Relaxed surfaces of CaIrGe (P4/nmm)

Miller indices refer to the conventional cell with roughly a = 4.2 Å, c = 7.0 Å. A slab's termination, or an adsorbate's site, needn't be the most stable one. Unless it was free, the lattice is the bulk crystal's, which may come from another functional.

A (001) slab (4 Ca, 4 Ge and 4 Ir atoms), relaxed in r2SCAN:
12
Lattice="4.1878 0 0 0 4.1878 0 0 0 26.4166" pbc="T T F"
Ca 3.141 3.141 7.535
Ge 1.047 1.047 8.358
Ir 3.141 1.047 9.746
Ir 1.047 3.141 9.746
Ge 3.141 3.141 11.143
Ca 1.047 1.047 11.995
Ca 3.141 3.141 14.421
Ge 1.047 1.047 15.273
Ir 3.141 1.047 16.671
Ir 1.047 3.141 16.671
Ge 3.141 3.141 18.058
Ca 1.047 1.047 18.882
